Relaxed structures: amorphous Fe58B33Zr9

A learned potential made each cell by melting and quenching, and DFT then relaxed it at 0 K.

A cell of the glass, with its volume free (B32Fe57Zr9), relaxed in r2SCAN:
98
Lattice="10.1205 0 0 0 10.1205 0 0 0 10.1205" pbc="T T T"
B 3.312 3.405 0.039
Fe 6.348 0.742 0.105
Zr 3.282 0.819 0.402
Fe 2.488 7.422 0.432
Fe 0.865 1.713 0.618
Fe 1.346 3.974 0.588
Zr 6.934 8.203 0.883
B 1.356 5.873 1.046
Fe 8.63 0.405 1.114
Fe 5.968 5.361 1.207
Fe 9.092 2.737 1.276
Fe 3.378 5.144 1.284
Fe 4.816 2.908 1.453
B 1.923 9.085 1.523
B 2.729 3.025 1.702
Fe 9.638 5.01 1.651
B 7.656 4.334 1.826
Fe 4.157 8.668 1.806
Zr 9.964 7.628 1.909
B 7.833 6.144 2.094
Fe 6.947 2.307 2.218
Fe 0.656 0.251 2.587
B 2.815 9.936 2.726
Fe 6.722 0.079 2.81
Fe 4.298 6.529 2.846
B 6.322 6.624 2.814
Fe 1.591 5.741 3.011
B 8.76 9.572 2.997
Fe 3.219 1.698 3.064
B 8.46 3.53 3.145
B 5.215 1.947 3.329
B 5.73 8.259 3.268
Zr 0.782 3.188 3.444
Fe 7.797 7.882 3.383
Fe 2.152 8.028 3.408
Fe 8.731 1.39 3.733
Fe 3.363 4.076 3.702
Zr 6.151 4.311 3.964
Fe 8.844 5.532 4.002
Fe 4.704 10.052 3.95
B 2.92 6.268 4.459
Fe 10.01 8.946 4.601
B 2.351 1.795 4.838
Fe 4.191 7.891 4.828
Fe 2.467 9.89 4.843
Fe 6.25 6.875 4.87
Fe 6.547 1.584 4.97
B 1.862 5.063 5.122
Fe 8.548 3.354 5.213
Fe 0.439 6.662 5.216
B 8.433 7.326 5.193
Fe 0.415 1.134 5.317
Fe 4.336 2.32 5.321
Fe 7.781 9.587 5.304
B 0.214 4.491 5.589
Fe 4.067 5.086 5.913
B 8.469 1.506 6.017
Fe 2.109 3.312 6.027
B 6.074 5.494 6.314
B 3.347 8.791 6.426
Fe 5.295 9.661 6.449
Fe 2.525 6.904 6.453
B 9.168 8.074 6.647
Fe 6.113 3.433 6.748
Fe 1.21 8.837 6.707
Fe 7.075 7.47 6.801
Fe 10.116 2.751 6.986
B 3.849 3.409 7.123
Zr 8.492 5.347 7.131
Fe 9.492 0.152 7.243
Fe 4.818 7.139 7.21
Zr 2.722 0.947 7.273
B 8.048 2.791 7.329
Fe 1.175 5.161 7.357
B 7.778 9.226 7.43
Fe 6.798 1.068 7.619
B 0.289 7.132 7.551
Fe 5.665 5.201 8.313
B 1.819 7.214 8.429
Fe 2.094 3.213 8.501
Fe 3.412 8.607 8.486
B 0.719 1.603 8.621
Fe 6.18 8.841 8.597
B 4.831 0.302 8.663
Fe 4.643 2.519 8.755
Fe 3.177 5.383 8.8
B 6.769 6.844 8.819
Fe 8.622 7.787 8.754
Fe 8.89 1.56 9.12
Fe 9.761 3.792 9.144
B 8.034 9.827 9.139
Fe 0.33 6.187 9.459
Zr 0.622 9.297 9.475
Zr 7.001 3.34 9.618
Fe 4.817 6.925 9.892
B 4.747 4.411 10.008
B 4.841 9.191 10.015
Fe 8.091 5.767 10.119

A cell of the glass, with its volume free (B34Fe59Zr9), relaxed in r2SCAN:
102
Lattice="10.2331 0 0 0 10.2331 0 0 0 10.2331" pbc="T T T"
Fe 2.253 6.823 0.061
B 7.527 5.122 0.221
Zr 3.84 9.456 0.253
Fe 10.043 2.405 0.403
Fe 2.088 3.258 0.601
B 8.414 3.725 0.864
B 3.288 5.154 0.911
Zr 5.488 6.469 0.874
B 6.074 0.447 1.042
Fe 0.194 7.589 1.333
Fe 2.155 1.047 1.38
B 7.607 9.983 1.443
Fe 4.644 1.991 1.465
Fe 8.071 8.067 1.646
Fe 6.548 4.08 1.735
Fe 9.91 0.136 1.786
B 4.449 4.136 1.777
Fe 8.632 5.634 1.922
Fe 7.569 1.874 2.003
B 1.828 9.316 1.969
Fe 3.025 7.549 2.138
B 0.845 2.473 2.246
Fe 5.781 8.843 2.215
Fe 9.287 3.396 2.587
Zr 1.198 5.368 2.556
Fe 2.749 3.248 2.812
Fe 3.964 5.592 3.136
Fe 5.667 0.722 3.164
B 9.288 8.555 3.242
B 3.65 1.427 3.316
B 9.569 1.407 3.503
B 7.612 4.311 3.525
B 9.688 6.891 3.511
Fe 3.574 9.457 3.53
Fe 1.57 0.842 3.648
B 4.72 7.593 3.589
Fe 1.067 8.304 3.595
Zr 7.089 6.774 3.655
Fe 7.963 10.093 3.678
Zr 5.231 3.326 4.029
B 10.044 9.95 4.043
Fe 0.62 2.914 4.316
B 2.865 2.363 4.65
Fe 7.975 2.481 4.554
Fe 9.377 5.006 4.582
Fe 2.854 7.161 4.572
B 0.696 6.547 4.814
Fe 6.063 9.064 4.881
B 6.394 1.102 5.114
Fe 4.175 0.789 5.354
Zr 2.319 4.668 5.428
Fe 5.05 6.347 5.417
Fe 7.073 4.752 5.533
Fe 1.71 9.669 5.497
Fe 9.667 1.034 5.696
Zr 9.172 8.202 5.731
B 7.681 10.218 5.769
B 3.776 2.771 6.067
B 6.969 6.754 6.05
Fe 4.155 8.561 6.157
B 0.124 3.273 6.303
Fe 1.727 1.74 6.448
B 7.675 1.608 6.469
Fe 5.904 2.772 6.46
B 3.497 6.463 6.644
Fe 1.654 7.616 6.557
Fe 0.141 5.491 6.721
Fe 5.963 0.294 7.059
Fe 8.445 3.722 7.073
Fe 8.397 6.317 7.427
Fe 6.497 8.176 7.433
Fe 3.866 4.283 7.591
Fe 0.41 9.734 7.75
Fe 2.893 9.825 7.724
Fe 8.257 10.211 7.784
Fe 3.948 1.753 7.856
B 7.191 1.943 8.063
Fe 9.65 1.994 8.082
Fe 1.215 3.566 8.069
Fe 2.098 5.975 8.073
Zr 6.145 5.43 8.161
B 8.404 8.246 8.227
B 4.92 9.354 8.266
B 5.67 3.001 8.391
Fe 4.061 7.502 8.365
Fe 0.089 7.414 8.639
B 2.074 8.134 8.656
B 2.889 2.993 8.972
Fe 1.688 1.255 9.096
Fe 5.584 1.177 9.434
B 3.908 5.71 9.405
B 2.523 4.656 9.484
B 10.04 0.569 9.6
Fe 7.302 3.285 9.557
Zr 9.961 4.99 9.659
Fe 6.561 9.061 9.741
Fe 8.022 6.955 9.806
Fe 8.008 1.059 10.012
B 3.505 1.744 10.02
Fe 4.579 3.727 9.964
Fe 9.034 9.112 9.994
Fe 1.184 9.279 10.153

A cell of the glass, with its volume free (B32Fe57Zr9), relaxed in r2SCAN:
98
Lattice="10.1844 0 0 0 10.1844 0 0 0 10.1844" pbc="T T T"
Fe 6.563 7.463 0.037
B 6.935 3.121 0.072
Fe 8.908 6.062 0.185
Fe 6.577 5.105 0.417
Zr 4.278 3.631 0.61
B 2.075 2.671 0.729
B 7.423 1.593 0.776
Fe 5.315 0.869 1.009
Fe 1.047 4.565 0.989
Fe 8.881 8.407 0.956
B 8.875 0.607 1.141
B 6.018 9.132 1.07
Fe 4.159 8.169 1.15
Fe 8.626 3.859 1.276
B 5.165 6.311 1.432
B 0.756 8.818 1.527
Zr 2.569 0.428 1.625
Fe 0.323 2.044 1.582
Fe 3.055 5.911 1.665
Fe 6.336 2.791 2.017
Fe 0.032 6.79 2.153
Fe 6.613 7.534 2.409
Fe 7.323 10.111 2.373
Fe 2.574 3.566 2.62
Fe 8.41 1.983 2.777
B 1.469 5.363 2.916
B 4.46 7.097 2.935
B 8.627 8.04 2.88
Fe 9.851 9.833 2.891
B 4.259 2.357 3.006
Fe 5.021 9.516 2.961
Fe 10.054 3.985 3.272
Zr 5.572 4.911 3.475
Zr 2.136 7.98 3.472
B 10.09 1.552 3.713
Fe 8.259 6.128 3.793
Fe 1.79 1.969 4.031
Fe 3.17 5.66 4.039
Fe 5.952 1.724 4.069
B 0.397 6.012 4.065
B 5.613 7.971 4.176
Fe 7.558 8.807 4.35
Fe 7.802 3.619 4.38
Fe 3.666 0.655 4.498
Fe 9.811 7.881 4.612
B 4.149 8.789 4.623
Fe 8.319 0.786 4.848
Fe 3.756 3.259 5.045
Fe 1.447 4.376 5.078
B 6.668 6.981 5.101
B 5.848 3.47 5.421
Fe 9.796 2.634 5.469
Fe 4.539 6.839 5.531
Zr 0.769 0.061 5.617
Fe 9.51 5.431 5.665
B 3.18 5.211 5.975
B 5.129 2.069 6.124
B 1.593 2.51 6.137
Fe 7.06 5.149 6.069
B 2.559 6.913 6.06
Fe 2.979 9.028 6.148
Zr 5.772 9.788 6.052
Fe 7.201 2.326 6.408
Fe 8.309 7.595 6.392
B 8.581 3.873 6.617
Fe 3.282 1.512 6.836
B 2.59 3.778 6.826
B 6.208 6.994 6.801
Fe 0.863 7.8 6.887
Fe 8.518 0.301 7.451
B 8.934 2.363 7.494
Fe 0.315 3.809 7.534
Zr 4.893 4.481 7.546
Fe 2.076 5.688 7.662
B 3.94 10.011 7.768
Fe 0.64 1.45 7.911
Fe 3.475 7.747 7.936
Fe 9.639 5.944 7.995
B 0.122 9.517 8.006
Fe 6.844 8.723 8.06
B 5.438 7.227 8.338
Fe 7.253 6.17 8.377
Fe 2.052 9.786 8.514
Zr 6.102 1.515 8.594
Fe 7.961 3.947 8.664
Fe 8.989 8.133 8.771
Fe 2.212 3.282 8.9
B 0.958 5.026 9.198
Fe 3.485 1.313 9.367
Fe 4.831 9.222 9.406
Fe 9.1 1.989 9.601
B 9.75 4.18 9.642
Fe 4.299 6.34 9.73
B 2.571 5.22 9.777
B 1.392 1.472 9.857
Zr 1.407 7.442 9.892
Fe 7.496 9.929 9.953
Fe 0.151 10.052 10.09

A cell of the glass, with its volume free (B34Fe59Zr9), relaxed in r2SCAN:
102
Lattice="10.2296 0 0 0 10.2296 0 0 0 10.2296" pbc="T T T"
B 1.887 1.246 0.049
Fe 4.767 6.603 0.033
Fe 10.143 1.956 0.215
Fe 7.822 7.335 0.401
B 8.114 2.754 0.462
Fe 4.491 9.264 0.465
B 1.85 2.917 0.576
Fe 4.538 4.316 0.817
B 9.309 8.737 0.802
Zr 6.889 0.211 0.996
B 6.203 5.545 1.028
B 2.465 9.888 0.964
B 9.329 0.239 1.132
B 1.564 6.542 1.195
Zr 4.053 1.643 1.272
Zr 10.08 4.353 1.384
B 3.199 5.796 1.519
Fe 6.673 3.527 1.93
Fe 6.11 7.95 1.9
Fe 3.417 7.78 1.968
Fe 1.087 8.503 2.015
B 7.434 6.009 2.057
Fe 8.546 1.869 2.308
Fe 2.673 3.884 2.273
Fe 9.413 6.864 2.261
Zr 1.033 1.284 2.402
B 5.219 9.829 2.646
Fe 8.916 9.223 2.81
B 4.643 3.412 2.914
Fe 3.191 9.944 2.954
Fe 1.849 6.033 3.104
Zr 5.065 5.903 3.246
B 7.457 7.1 3.442
B 1.083 3.959 3.5
B 4.744 8.438 3.583
Fe 5.892 1.443 3.668
B 0.535 7.493 3.733
Fe 7.874 4.959 3.771
B 7.509 2.79 3.905
Fe 3.509 1.953 3.961
Fe 9.484 3.322 4.077
Fe 6.756 8.982 4.086
Fe 2.888 8.043 4.386
Fe 0.798 9.451 4.367
Fe 0.095 5.482 4.579
Fe 1.205 2.138 4.676
Fe 5.711 3.586 4.72
Fe 8.956 7.79 4.731
B 2.401 0.348 4.843
Zr 8.878 0.721 4.969
Zr 2.89 4.345 5.077
Fe 4.448 10.089 5.086
B 4.739 1.902 5.625
Fe 7.048 6.238 5.631
Fe 1.148 7.32 5.624
Fe 5.109 7.713 5.647
B 8.751 4.939 5.71
B 5.049 5.455 5.71
B 1.034 0.574 6.005
Fe 7.726 3.193 6.002
Fe 6.591 0.944 6.251
Fe 2.74 1.706 6.533
Fe 3.308 6.546 6.517
Fe 7.597 8.716 6.469
B 6.236 4.458 6.574
B 1.108 5.554 6.551
Zr 0.206 3.265 6.693
Fe 10.175 9.088 6.713
Fe 2.506 9.277 6.675
B 5.588 9.352 6.704
Fe 9.376 6.642 6.889
Fe 4.553 3.404 7.01
B 8.489 0.076 7.422
B 8.301 1.782 7.419
Fe 4.592 0.742 7.493
Fe 7.879 4.964 7.677
Fe 2.405 4.511 7.782
Fe 5.226 5.701 7.762
Fe 1.543 7.039 8.006
Fe 0.571 0.776 8.142
Fe 4.477 8.221 8.205
Fe 6.894 7.229 8.27
B 1.188 8.939 8.484
Fe 6.532 9.84 8.524
Fe 0.097 5.211 8.641
B 3.399 6.291 8.656
Fe 9.004 8.676 8.758
Fe 9.027 3.211 8.869
Fe 3.134 2.546 8.958
Zr 6.192 2.796 8.979
B 4.14 4.524 9.025
B 8.682 6.467 8.954
Fe 2.912 10.216 9.046
Fe 8.51 0.89 9.33
B 1.001 3.432 9.293
B 4.956 0.705 9.483
B 6.084 8.288 9.898
Fe 2.482 7.883 10.002
Fe 2.27 5.086 10.052
Fe 0.121 7.138 10.123
Fe 7.806 4.924 10.158
Fe 0.635 9.796 10.218
